Relaxed point defects in MgZn3O4 (Pmc21)

Each is one defect in a periodic cell, named by the atoms that it adds and removes. Nearby atoms may have rearranged, and its site needn't be the most stable one. Unless it was free, the lattice is the bulk crystal's, which may come from another functional.

One interstitial Zn atom (Mg24O96Zn73, charge +2), relaxed in r2SCAN+rVV10:
193
Lattice="0 0 -10.3342 9.7194 0 -5.1671 0 -22.3957 0" pbc="T T T"
O 6.482 -20.544 -13.56
O 8.102 -0.933 -13.553
O 8.101 -17.723 -13.534
O 8.124 -6.521 -13.535
O 6.48 -3.727 -13.543
O 6.476 -14.913 -13.441
O 8.125 -12.14 -13.372
O 6.477 -9.307 -13.383
O 9.702 -9.337 -13.427
Zn 6.479 -7.358 -12.952
Mg 8.101 -21.46 -12.942
Zn 6.481 -18.688 -12.944
Zn 4.841 -15.888 -12.904
Zn 8.109 -15.887 -12.896
Zn 8.108 -4.633 -12.942
Mg 6.483 -1.855 -12.949
Zn 6.476 -13.075 -12.833
Zn 4.857 -10.255 -12.823
Zn 8.096 -10.254 -12.826
O 1.622 -21.454 -10.966
O 4.863 -21.454 -10.966
O 8.102 -21.453 -10.967
O 3.244 -18.661 -10.966
O 6.478 -18.659 -10.964
O 9.716 -18.661 -10.961
O 1.58 -15.887 -10.96
O 3.073 -13.157 -10.961
O 6.486 -7.272 -10.969
O 1.627 -4.678 -10.957
O 4.849 -4.619 -10.968
O 8.115 -4.619 -10.963
O 3.24 -1.832 -10.98
O 6.484 -1.832 -10.977
O 4.857 -15.828 -10.928
O 8.088 -15.829 -10.922
O 1.633 -10.264 -10.871
O 3.261 -7.484 -10.899
O 9.705 -7.487 -10.901
O 6.477 -12.964 -10.799
O 4.935 -10.311 -10.79
O 8.011 -10.312 -10.789
Zn 8.336 -12.277 -10.47
Mg 3.244 -20.533 -10.367
Mg 6.482 -20.531 -10.365
Zn 1.608 -17.771 -10.364
Zn 4.862 -17.737 -10.362
Zn 8.096 -17.74 -10.359
Zn 4.618 -12.274 -10.445
Zn 6.47 -9.045 -10.448
Zn 3.225 -3.682 -10.357
Zn 6.48 -3.687 -10.36
Mg 1.619 -0.927 -10.359
Mg 4.862 -0.926 -10.357
Mg 8.106 -0.925 -10.359
Zn 3.189 -15.031 -10.304
Zn 6.471 -14.94 -10.287
Zn 1.537 -12.129 -10.292
Zn 3.247 -9.323 -10.258
Zn 9.702 -9.327 -10.266
Zn 1.622 -6.517 -10.32
Zn 4.816 -6.431 -10.309
Zn 8.157 -6.433 -10.302
Zn 0.03 -9.306 -10.228
Zn 6.486 -11.198 -9.335
O 3.246 -20.553 -8.395
O 6.482 -20.551 -8.393
O 0.003 -20.543 -8.388
O 1.628 -17.738 -8.386
O 4.86 -17.736 -8.384
O 8.098 -17.737 -8.382
O 0.004 -14.951 -8.375
O 4.942 -12.079 -8.353
O 8.016 -12.08 -8.353
O 6.474 -9.419 -8.353
O 0.007 -3.719 -8.386
O 3.242 -3.736 -8.376
O 6.482 -3.74 -8.379
O 1.625 -0.932 -8.384
O 4.864 -0.941 -8.382
O 8.101 -0.941 -8.384
O 3.25 -14.911 -8.339
O 6.475 -14.945 -8.325
O 9.695 -14.913 -8.341
O 1.672 -12.113 -8.327
O 3.217 -9.324 -8.293
O 4.864 -6.563 -8.346
O 8.101 -6.563 -8.34
O 1.615 -6.539 -8.349
Mg 1.624 -21.459 -7.774
Mg 4.864 -21.468 -7.774
Mg 8.1 -21.467 -7.775
Zn 0.003 -18.685 -7.774
Zn 3.245 -18.699 -7.778
Zn 6.479 -18.696 -7.775
Zn 9.715 -18.698 -7.778
Zn 1.622 -15.898 -7.761
Zn 0.081 -13.119 -7.776
Zn 4.862 -4.655 -7.77
Zn 8.104 -4.653 -7.772
Zn 1.615 -4.648 -7.769
Mg 0.004 -1.851 -7.786
Mg 3.242 -1.862 -7.783
Mg 6.483 -1.866 -7.782
Zn 4.847 -15.911 -7.734
Zn 8.099 -15.914 -7.73
Zn 3.27 -13.072 -7.711
Zn 9.686 -13.07 -7.721
Zn 1.603 -10.258 -7.673
Zn 0.002 -7.433 -7.706
Zn 3.225 -7.426 -7.71
Zn 6.481 -7.448 -7.726
Zn 6.481 -13.205 -7.544
Zn 4.751 -10.189 -7.542
Zn 8.197 -10.187 -7.538
O 1.625 -21.452 -5.799
O 4.865 -21.468 -5.799
O 8.102 -21.467 -5.8
O 3.259 -18.677 -5.798
O 6.485 -18.673 -5.795
O 9.706 -18.679 -5.798
O 1.647 -15.889 -5.792
O 4.877 -15.861 -5.767
O 8.071 -15.862 -5.764
O 0.169 -13.159 -5.795
O 9.654 -13.055 -5.753
O 6.481 -7.495 -5.762
O 1.623 -4.677 -5.791
O 4.862 -4.676 -5.796
O 8.101 -4.672 -5.795
O 3.243 -1.852 -5.81
O 6.483 -1.86 -5.809
O 0.01 -1.831 -5.814
O 3.306 -13.057 -5.748
O 1.603 -10.267 -5.701
O 3.234 -7.485 -5.744
O 6.48 -13.064 -5.631
O 4.855 -10.263 -5.624
O 8.096 -10.263 -5.62
Mg 0.002 -20.534 -5.198
Mg 3.25 -20.542 -5.195
Mg 6.484 -20.543 -5.198
Mg 9.717 -20.543 -5.194
Zn 1.636 -17.774 -5.194
Zn 4.872 -17.752 -5.182
Zn 8.1 -17.752 -5.177
Zn 3.25 -14.963 -5.178
Zn 9.696 -14.961 -5.179
Zn 1.618 -6.516 -5.153
Zn 4.854 -6.517 -5.176
Zn 8.106 -6.513 -5.171
Zn 0.026 -3.682 -5.195
Zn 3.243 -3.711 -5.195
Zn 6.479 -3.716 -5.188
Mg 1.629 -0.926 -5.193
Mg 4.865 -0.941 -5.192
Mg 8.102 -0.941 -5.194
Zn 0.037 -15.032 -5.138
Zn 6.474 -14.983 -5.074
Zn 1.702 -12.131 -5.121
Zn 3.204 -9.304 -5.058
Zn 4.869 -12.134 -5.024
Zn 8.094 -12.136 -5.021
Zn 6.474 -9.3 -5.034
O 0 -20.552 -3.227
O 3.244 -20.545 -3.223
O 1.613 -17.738 -3.217
O 4.862 -17.724 -3.204
O 3.225 -14.951 -3.207
O 1.569 -12.115 -3.158
O 1.628 -6.541 -3.182
O 4.837 -6.519 -3.205
O 0 -3.732 -3.214
O 3.229 -3.719 -3.216
O 1.62 -0.931 -3.218
O 4.862 -0.933 -3.217
O 0.012 -9.326 -3.131
O 3.251 -9.337 -3.089
O 4.833 -12.138 -3.042
Mg 1.622 -21.458 -2.607
Mg 4.865 -21.46 -2.606
Zn 3.241 -18.687 -2.611
Zn 1.605 -15.896 -2.595
Zn 3.164 -13.117 -2.606
Zn 1.62 -4.65 -2.601
Zn 4.849 -4.631 -2.612
Mg 0.003 -1.859 -2.617
Mg 3.24 -1.851 -2.617
Zn 1.628 -10.258 -2.509
Zn 0.023 -7.43 -2.538
Zn 3.245 -7.432 -2.537
O 0.006 -7.485 -0.573
O 0.005 -1.852 -0.644
Zn 0.006 -3.713 -0.032

O in place of one Mg atom (Mg23O97Zn72, charge -2), loosely relaxed in r2SCAN+rVV10:
192
Lattice="0 0 -10.3342 9.7194 0 -5.1671 0 -22.3957 0" pbc="T T T"
Zn 9.702 -9.335 -15.453
Zn 9.71 -3.71 -15.493
O 8.108 -17.702 -13.592
O 6.419 -20.531 -13.49
O 6.478 -14.907 -13.528
O 8.094 -12.117 -13.504
O 6.464 -9.33 -13.477
O 9.707 -9.329 -13.48
O 8.083 -6.541 -13.488
O 6.456 -3.762 -13.497
O 8.076 -1.036 -13.451
Mg 8.111 -21.465 -13.051
Zn 6.504 -18.661 -12.963
Zn 8.107 -15.871 -12.949
Zn 6.472 -13.065 -12.903
Zn 9.711 -13.069 -12.899
Zn 4.841 -10.262 -12.869
Zn 8.086 -10.267 -12.876
Zn 6.462 -7.458 -12.876
Zn 9.705 -7.459 -12.88
Zn 4.835 -4.667 -12.885
Zn 8.091 -4.654 -12.895
Mg 6.436 -1.887 -12.907
O 1.859 -21.588 -11.094
O 8.048 -21.513 -10.958
O 3.297 -18.646 -10.971
O 6.502 -18.62 -10.988
O 1.656 -15.812 -10.953
O 4.878 -15.829 -10.953
O 8.105 -15.81 -10.977
O 4.878 -21.464 -10.95
O 3.24 -13.037 -10.929
O 6.473 -13.038 -10.93
O 9.714 -13.044 -10.928
O 1.602 -10.259 -10.899
O 4.846 -10.252 -10.897
O 8.087 -10.256 -10.902
O 3.221 -7.473 -10.904
O 6.467 -7.473 -10.904
O 9.707 -7.466 -10.905
O 1.612 -4.682 -10.912
O 4.854 -4.692 -10.907
O 8.092 -4.67 -10.91
O 3.25 -1.894 -10.917
O 6.434 -1.891 -10.942
Mg 3.233 -20.526 -10.379
Mg 6.481 -20.504 -10.446
Zn 1.629 -17.766 -10.411
Zn 4.89 -17.718 -10.351
Zn 8.125 -17.708 -10.369
Mg 8.091 -0.968 -10.426
Mg 1.609 -0.898 -10.36
Zn 3.26 -14.928 -10.331
Zn 6.496 -14.927 -10.331
Zn 1.612 -12.146 -10.311
Zn 4.854 -12.134 -10.304
Zn 8.096 -12.138 -10.307
Zn 3.221 -9.336 -10.288
Zn 6.469 -9.335 -10.283
Zn 9.703 -9.33 -10.287
Zn 1.6 -6.531 -10.298
Zn 4.843 -6.54 -10.298
Zn 8.084 -6.526 -10.303
Zn 3.236 -3.724 -10.305
Zn 6.464 -3.72 -10.293
Mg 4.845 -0.908 -10.312
O 6.49 -20.509 -8.479
O 8.108 -0.97 -8.458
O 3.294 -20.543 -8.397
O 1.658 -17.697 -8.423
O 4.889 -17.714 -8.374
O 8.107 -17.715 -8.406
O 0.011 -14.908 -8.369
O 3.263 -14.905 -8.359
O 6.497 -14.916 -8.361
O 1.635 -0.967 -8.377
O 1.614 -12.118 -8.336
O 4.857 -12.116 -8.332
O 8.096 -12.118 -8.335
O 3.226 -9.33 -8.314
O 6.466 -9.33 -8.31
O 9.705 -9.327 -8.315
O 1.608 -6.542 -8.324
O 4.848 -6.54 -8.323
O 8.082 -6.534 -8.329
O 0 -3.754 -8.341
O 3.241 -3.743 -8.321
O 6.474 -3.716 -8.31
O 9.71 -3.732 -8.33
O 4.881 -0.928 -8.328
Mg 8.175 -21.42 -8.088
Mg 1.676 -21.471 -7.8
Mg 4.924 -21.423 -7.754
Zn 3.251 -18.679 -7.81
Zn 6.519 -18.686 -7.777
Zn 0.023 -18.642 -7.84
Zn 1.635 -15.868 -7.781
Zn 4.877 -15.87 -7.76
Zn 8.119 -15.895 -7.75
Mg 0.021 -1.872 -7.756
Mg 3.256 -1.855 -7.756
Mg 9.709 -1.837 -7.763
O 0.042 -20.525 -7.735
Zn 3.235 -13.064 -7.732
Zn 6.477 -13.072 -7.737
Zn 9.709 -13.076 -7.729
Zn 1.606 -10.267 -7.705
Zn 4.844 -10.264 -7.702
Zn 8.087 -10.268 -7.707
Zn 3.228 -7.46 -7.709
Zn 6.468 -7.459 -7.706
Zn 9.701 -7.456 -7.715
Zn 1.618 -4.662 -7.72
Zn 4.863 -4.66 -7.718
Zn 8.093 -4.655 -7.726
Mg 6.517 -1.823 -7.722
O 7.787 -21.674 -6.18
O 1.761 -21.528 -5.807
O 4.917 -21.438 -5.774
O 6.494 -18.664 -5.799
O 3.271 -18.65 -5.829
O 0.031 -18.531 -5.807
O 1.642 -15.812 -5.809
O 4.863 -15.837 -5.787
O 8.088 -15.817 -5.786
O 9.713 -13.054 -5.759
O 3.235 -13.04 -5.761
O 6.468 -13.038 -5.764
O 0.031 -1.884 -5.794
O 3.276 -1.872 -5.785
O 9.713 -1.872 -5.787
O 1.605 -10.253 -5.733
O 4.846 -10.253 -5.73
O 8.085 -10.26 -5.734
O 3.227 -7.469 -5.737
O 6.467 -7.473 -5.734
O 9.702 -7.473 -5.74
O 1.627 -4.673 -5.741
O 4.858 -4.681 -5.741
O 8.091 -4.683 -5.748
O 6.508 -1.863 -5.739
Mg 0.049 -20.518 -5.57
Mg 3.289 -20.514 -5.206
Zn 8.164 -17.769 -5.247
Zn 1.663 -17.711 -5.203
Zn 4.885 -17.732 -5.206
Zn 0.015 -14.942 -5.172
Zn 3.25 -14.93 -5.162
Zn 6.481 -14.931 -5.167
Mg 1.646 -0.942 -5.174
Mg 4.88 -0.905 -5.168
Mg 6.572 -20.51 -5.136
Zn 1.613 -12.137 -5.143
Zn 4.851 -12.135 -5.138
Zn 8.097 -12.145 -5.142
Zn 3.225 -9.331 -5.121
Zn 6.468 -9.336 -5.115
Zn 1.608 -6.526 -5.132
Zn 4.847 -6.53 -5.131
Zn 8.085 -6.53 -5.127
Zn 0.002 -3.716 -5.143
Zn 3.247 -3.705 -5.136
Zn 6.477 -3.708 -5.145
Mg 8.15 -0.894 -5.1
O 8.521 -21.261 -4.889
O 0.066 -20.521 -3.479
O 3.256 -20.519 -3.255
O 1.675 -17.704 -3.243
O 4.879 -17.701 -3.229
O 0.008 -14.916 -3.199
O 3.242 -14.907 -3.192
O 1.608 -12.118 -3.17
O 4.851 -12.114 -3.165
O 1.601 -6.534 -3.158
O 4.837 -6.546 -3.157
O 3.228 -3.723 -3.154
O 1.609 -0.959 -3.219
O 4.839 -0.942 -3.188
O 3.221 -9.331 -3.148
Zn 0.038 -18.744 -2.669
Mg 4.818 -21.455 -2.574
Mg 1.605 -21.421 -2.636
Zn 3.264 -18.679 -2.615
Zn 1.621 -15.887 -2.583
Zn 4.858 -15.867 -2.592
Zn 3.229 -13.066 -2.565
Zn 1.609 -4.651 -2.556
Mg 3.214 -1.833 -2.553
Zn 1.602 -10.268 -2.538
Zn 3.216 -7.461 -2.543
O 0.038 -18.469 -0.783
Zn 0.013 -14.964 -0.012

O in place of one Mg atom (Mg23O97Zn72, charge -1, atomic moments summing to 0.9 μB), loosely relaxed in r2SCAN+rVV10:
192
Lattice="0 0 -10.3342 9.7194 0 -5.1671 0 -22.3957 0" pbc="T T T"
O 8.106 -17.711 -13.569
O 6.493 -20.565 -13.549
O 6.476 -14.911 -13.537
O 8.101 -12.121 -13.519
O 6.478 -9.328 -13.506
O 9.716 -9.325 -13.507
O 8.084 -6.535 -13.509
O 6.459 -3.737 -13.509
O 9.708 -3.735 -13.509
O 8.071 -0.978 -13.467
Zn 8.104 -15.86 -12.952
Mg 8.095 -21.48 -12.881
Mg 4.852 -21.448 -12.898
Zn 6.517 -18.668 -12.94
Zn 6.48 -13.063 -12.91
Zn 4.857 -10.264 -12.899
Zn 8.1 -10.266 -12.897
Zn 6.467 -7.466 -12.898
Zn 9.704 -7.462 -12.897
Zn 4.842 -4.672 -12.905
Zn 8.083 -4.663 -12.91
Mg 6.442 -1.879 -12.891
O 1.717 -21.56 -11.048
O 3.272 -18.653 -10.951
O 6.492 -18.658 -10.967
O 1.652 -15.82 -10.958
O 4.878 -15.842 -10.956
O 8.099 -15.818 -10.98
O 4.835 -21.452 -10.928
O 8.014 -21.513 -10.864
O 3.247 -13.038 -10.94
O 6.482 -13.041 -10.938
O 1.617 -10.257 -10.924
O 4.861 -10.253 -10.926
O 8.1 -10.253 -10.926
O 3.229 -7.473 -10.922
O 6.47 -7.465 -10.923
O 9.71 -7.46 -10.925
O 1.62 -4.683 -10.935
O 4.85 -4.681 -10.925
O 8.085 -4.664 -10.929
O 3.225 -1.867 -10.913
O 6.44 -1.873 -10.924
Mg 3.177 -20.511 -10.354
Zn 1.605 -17.752 -10.394
Zn 4.877 -17.716 -10.352
Zn 8.111 -17.696 -10.364
Mg 6.44 -20.504 -10.343
Zn 3.259 -14.923 -10.344
Zn 6.492 -14.922 -10.334
Zn 1.62 -12.138 -10.324
Zn 4.865 -12.129 -10.323
Zn 8.106 -12.132 -10.327
Zn 0 -9.333 -10.313
Zn 3.241 -9.342 -10.308
Zn 6.48 -9.334 -10.309
Zn 1.612 -6.539 -10.317
Zn 4.846 -6.54 -10.313
Zn 8.089 -6.528 -10.323
Zn 0 -3.749 -10.326
Zn 3.233 -3.726 -10.32
Zn 6.46 -3.729 -10.303
Zn 9.714 -3.73 -10.326
Mg 8.08 -0.977 -10.336
Mg 1.581 -0.926 -10.325
Mg 4.833 -0.918 -10.31
O 3.249 -20.547 -8.381
O 6.468 -20.529 -8.37
O 1.647 -17.705 -8.405
O 4.87 -17.722 -8.375
O 8.096 -17.714 -8.4
O 0.008 -14.914 -8.38
O 3.257 -14.909 -8.37
O 6.492 -14.918 -8.364
O 1.622 -12.118 -8.35
O 8.103 -12.121 -8.352
O 8.101 -0.956 -8.363
O 4.865 -12.118 -8.35
O 3.238 -9.33 -8.337
O 6.48 -9.329 -8.339
O 9.716 -9.324 -8.339
O 1.608 -6.537 -8.341
O 4.849 -6.538 -8.34
O 8.085 -6.533 -8.347
O 3.233 -3.734 -8.339
O 6.467 -3.717 -8.323
O 9.707 -3.736 -8.346
O 1.616 -0.958 -8.346
O 4.862 -0.929 -8.329
Mg 8.156 -21.419 -8.023
Zn 3.239 -18.667 -7.782
Zn 0.022 -18.631 -7.804
Zn 6.505 -18.65 -7.769
Zn 1.629 -15.859 -7.778
Zn 4.871 -15.864 -7.768
Zn 0.004 -13.068 -7.752
Mg 1.655 -21.474 -7.737
Mg 4.862 -21.44 -7.745
O 0.012 -20.533 -7.695
Zn 8.118 -15.879 -7.748
Zn 3.243 -13.062 -7.747
Zn 6.483 -13.065 -7.743
Zn 1.615 -10.263 -7.727
Zn 4.861 -10.265 -7.73
Zn 8.101 -10.267 -7.727
Zn 3.227 -7.466 -7.731
Zn 6.471 -7.466 -7.731
Zn 9.703 -7.459 -7.729
Zn 1.612 -4.667 -7.741
Zn 4.851 -4.67 -7.738
Zn 8.088 -4.664 -7.741
Mg 0.002 -1.869 -7.732
Mg 3.241 -1.866 -7.745
Mg 6.484 -1.847 -7.72
O 7.939 -21.579 -5.97
O 4.899 -21.453 -5.768
O 3.269 -18.663 -5.803
O 6.488 -18.636 -5.792
O 0.024 -18.542 -5.776
O 1.639 -15.817 -5.808
O 4.86 -15.838 -5.793
O 8.09 -15.813 -5.785
O 0.003 -13.048 -5.777
O 3.241 -13.038 -5.773
O 6.476 -13.037 -5.773
O 1.616 -10.254 -5.757
O 4.856 -10.252 -5.758
O 8.098 -10.255 -5.757
O 3.228 -7.467 -5.758
O 6.467 -7.468 -5.757
O 9.707 -7.464 -5.757
O 1.62 -4.668 -5.76
O 4.854 -4.675 -5.758
O 8.086 -4.675 -5.762
O 0.002 -1.868 -5.769
O 3.261 -1.868 -5.772
O 9.715 -1.902 -5.782
O 1.73 -21.523 -5.748
O 6.495 -1.849 -5.742
Mg 0.028 -20.505 -5.494
Mg 3.267 -20.514 -5.169
Mg 6.46 -20.453 -5.163
Zn 1.659 -17.698 -5.193
Zn 4.871 -17.705 -5.185
Zn 8.162 -17.739 -5.221
Zn 0.009 -14.937 -5.182
Zn 3.247 -14.917 -5.17
Zn 6.478 -14.922 -5.176
Zn 1.618 -12.133 -5.156
Zn 4.859 -12.128 -5.153
Zn 8.105 -12.138 -5.16
Zn 1.612 -6.53 -5.151
Zn 6.47 -3.723 -5.155
Mg 1.633 -0.955 -5.151
O 9.015 -21.376 -5.055
Zn 0.001 -9.329 -5.144
Zn 3.238 -9.335 -5.142
Zn 6.478 -9.337 -5.141
Zn 4.846 -6.537 -5.146
Zn 8.085 -6.535 -5.15
Zn 3.242 -3.72 -5.143
Mg 8.147 -0.991 -5.097
Mg 4.865 -0.923 -5.146
O 0.036 -20.522 -3.415
O 3.264 -20.531 -3.21
O 1.671 -17.711 -3.232
O 4.887 -17.728 -3.209
O 0.01 -14.923 -3.208
O 3.249 -14.916 -3.2
O 1.622 -12.12 -3.184
O 4.86 -12.118 -3.181
O 3.235 -9.329 -3.171
O 1.607 -6.535 -3.177
O 4.843 -6.54 -3.174
O 3.231 -3.715 -3.164
O 1.607 -0.953 -3.193
O 4.844 -0.932 -3.17
Mg 1.592 -21.423 -2.651
Zn 0.028 -18.713 -2.651
Zn 3.253 -18.665 -2.588
Zn 1.623 -15.879 -2.588
Zn 4.864 -15.868 -2.595
Zn 0.004 -13.072 -2.584
Zn 3.241 -13.067 -2.578
Zn 1.614 -10.265 -2.559
Zn 3.22 -7.466 -2.56
Zn 1.612 -4.663 -2.581
Mg 0 -1.866 -2.582
Mg 3.218 -1.842 -2.551
O 0.017 -18.499 -0.753
O 0.004 -13.047 -0.611
Zn 0.017 -14.944 -0.024

O in place of one Zn atom (Mg24O97Zn71, charge -2), loosely relaxed in r2SCAN+rVV10:
192
Lattice="0 0 -10.3342 9.7194 0 -5.1671 0 -22.3957 0" pbc="T T T"
Mg 9.701 -20.603 -15.49
Zn 9.703 -14.948 -15.446
O 8.109 -6.595 -13.582
O 6.469 -3.739 -13.588
O 8.091 -0.925 -13.551
O 9.71 -20.559 -13.512
O 6.441 -20.533 -13.474
O 8.087 -17.742 -13.477
O 6.468 -14.95 -13.476
O 9.711 -14.942 -13.473
O 8.1 -12.155 -13.49
O 6.486 -9.374 -13.522
Zn 8.12 -4.68 -13.072
Mg 6.487 -1.898 -12.962
Mg 9.718 -1.871 -12.964
Mg 4.837 -21.487 -12.87
Mg 8.078 -21.477 -12.917
Zn 6.461 -18.679 -12.858
Zn 9.703 -18.712 -12.883
Zn 4.843 -15.873 -12.861
Zn 8.092 -15.878 -12.871
Zn 6.479 -13.07 -12.877
Zn 4.865 -10.265 -12.899
Zn 8.109 -10.262 -12.896
Zn 6.493 -7.467 -12.947
O 1.767 -4.764 -11.081
O 3.268 -7.518 -10.959
O 6.487 -7.497 -10.975
O 4.893 -4.668 -10.987
O 8.059 -4.713 -11.035
O 3.268 -1.836 -10.97
O 6.484 -1.849 -10.996
O 9.71 -1.775 -10.982
O 4.873 -21.459 -10.897
O 8.087 -21.451 -10.94
O 1.706 -21.358 -10.882
O 6.477 -18.672 -10.878
O 9.707 -18.694 -10.894
O 3.258 -18.637 -10.893
O 1.606 -15.88 -10.885
O 4.857 -15.86 -10.888
O 8.094 -15.876 -10.894
O 3.242 -13.089 -10.902
O 6.485 -13.083 -10.905
O 1.632 -10.304 -10.932
O 4.872 -10.301 -10.928
O 8.109 -10.289 -10.924
Zn 1.611 -6.501 -10.392
Zn 4.866 -6.519 -10.382
Zn 8.116 -6.523 -10.381
Zn 3.207 -3.754 -10.401
Zn 6.514 -3.738 -10.378
Mg 8.087 -0.949 -10.355
Mg 9.704 -20.572 -10.295
Mg 3.296 -20.49 -10.275
Mg 6.49 -20.549 -10.295
Zn 1.607 -17.762 -10.292
Zn 4.872 -17.722 -10.274
Zn 8.103 -17.746 -10.284
Zn 3.226 -14.946 -10.282
Zn 6.478 -14.936 -10.282
Zn 9.704 -14.935 -10.277
Zn 1.619 -12.144 -10.303
Zn 4.862 -12.141 -10.299
Zn 8.1 -12.131 -10.296
Zn 0.014 -9.343 -10.324
Zn 3.248 -9.341 -10.328
Zn 6.485 -9.326 -10.333
Mg 4.887 -0.966 -10.333
Mg 1.744 -0.872 -10.289
O 0.013 -9.371 -8.351
O 3.26 -9.375 -8.354
O 6.495 -9.354 -8.36
O 1.654 -6.595 -8.412
O 4.894 -6.559 -8.402
O 8.135 -6.561 -8.42
O 3.294 -3.738 -8.416
O 6.51 -3.726 -8.409
O 4.859 -0.938 -8.361
O 8.063 -0.939 -8.401
O 6.483 -20.559 -8.325
O 9.71 -20.589 -8.315
O 3.256 -20.532 -8.307
O 8.098 -17.752 -8.305
O 1.607 -17.745 -8.307
O 4.859 -17.733 -8.295
O 3.227 -14.945 -8.307
O 6.476 -14.949 -8.308
O 9.711 -14.943 -8.305
O 1.621 -12.156 -8.33
O 4.866 -12.158 -8.326
O 8.101 -12.151 -8.325
O 1.643 -0.92 -8.35
O 0.031 -3.74 -8.011
Zn 1.655 -4.688 -7.876
Zn 0.021 -7.456 -7.786
Zn 3.278 -7.468 -7.781
Zn 6.528 -7.441 -7.771
Zn 4.909 -4.673 -7.795
Zn 8.2 -4.633 -7.781
Mg 3.248 -1.908 -7.768
Mg 6.484 -1.897 -7.755
Mg 9.705 -1.933 -7.828
Mg 1.62 -21.462 -7.727
Mg 4.863 -21.491 -7.709
Mg 8.094 -21.524 -7.676
Zn 3.237 -18.679 -7.686
Zn 6.475 -18.709 -7.698
Zn 9.711 -18.732 -7.701
Zn 1.608 -15.881 -7.698
Zn 4.849 -15.868 -7.693
Zn 8.096 -15.887 -7.701
Zn 0.002 -13.064 -7.706
Zn 3.243 -13.065 -7.709
Zn 6.486 -13.07 -7.707
Zn 1.637 -10.264 -7.733
Zn 4.885 -10.264 -7.731
Zn 8.11 -10.257 -7.73
O 7.972 -4.774 -5.899
O 9.314 -2.379 -5.909
O 1.607 -21.45 -5.759
O 1.635 -10.285 -5.76
O 4.869 -10.303 -5.76
O 8.111 -10.303 -5.758
O 0.02 -7.495 -5.813
O 3.277 -7.498 -5.81
O 6.482 -7.524 -5.805
O 1.697 -4.715 -5.85
O 4.861 -4.668 -5.822
O 3.233 -1.851 -5.811
O 6.402 -1.818 -5.795
O 4.814 -21.449 -5.735
O 7.993 -21.391 -5.714
O 3.216 -18.67 -5.708
O 9.708 -18.697 -5.72
O 6.443 -18.65 -5.72
O 1.603 -15.872 -5.723
O 4.839 -15.859 -5.72
O 8.089 -15.883 -5.726
O 0 -13.08 -5.733
O 3.237 -13.083 -5.738
O 6.481 -13.091 -5.735
O 9.718 -13.091 -5.735
Zn 0.016 -3.742 -5.455
Zn 0.011 -9.325 -5.164
Zn 3.259 -9.325 -5.162
Zn 6.491 -9.341 -5.162
Zn 1.649 -6.533 -5.213
Zn 4.898 -6.515 -5.212
Zn 8.13 -6.516 -5.23
Zn 3.249 -3.742 -5.2
Zn 6.547 -3.723 -5.247
Mg 1.62 -0.957 -5.194
Mg 8.055 -0.963 -5.193
Mg 3.204 -20.546 -5.121
Mg 6.409 -20.515 -5.11
Zn 8.092 -17.763 -5.126
Zn 1.591 -17.741 -5.118
Zn 4.83 -17.726 -5.114
Zn 3.217 -14.934 -5.11
Zn 6.472 -14.949 -5.115
Zn 1.621 -12.129 -5.137
Zn 4.86 -12.143 -5.132
Zn 8.1 -12.144 -5.127
Mg 4.819 -0.943 -5.148
O 0.022 -3.746 -3.432
O 1.633 -6.576 -3.252
O 3.211 -20.566 -3.151
O 1.62 -12.153 -3.165
O 4.858 -12.159 -3.159
O 0.01 -9.365 -3.193
O 3.251 -9.357 -3.189
O 4.871 -6.563 -3.232
O 3.252 -3.739 -3.235
O 1.65 -0.964 -3.245
O 4.854 -0.933 -3.176
O 1.598 -17.749 -3.138
O 4.836 -17.736 -3.134
O 3.221 -14.945 -3.137
Zn 1.632 -10.259 -2.571
Zn 0.021 -7.455 -2.602
Zn 3.244 -7.445 -2.587
Zn 1.561 -4.653 -2.635
Zn 4.86 -4.677 -2.628
Mg 3.237 -1.905 -2.605
Mg 1.599 -21.545 -2.512
Zn 3.218 -18.712 -2.537
Zn 1.607 -15.886 -2.526
Zn 0.002 -13.063 -2.54
Zn 3.237 -13.065 -2.54
O 0.098 -0.904 -0.902
O 0.018 -7.526 -0.636
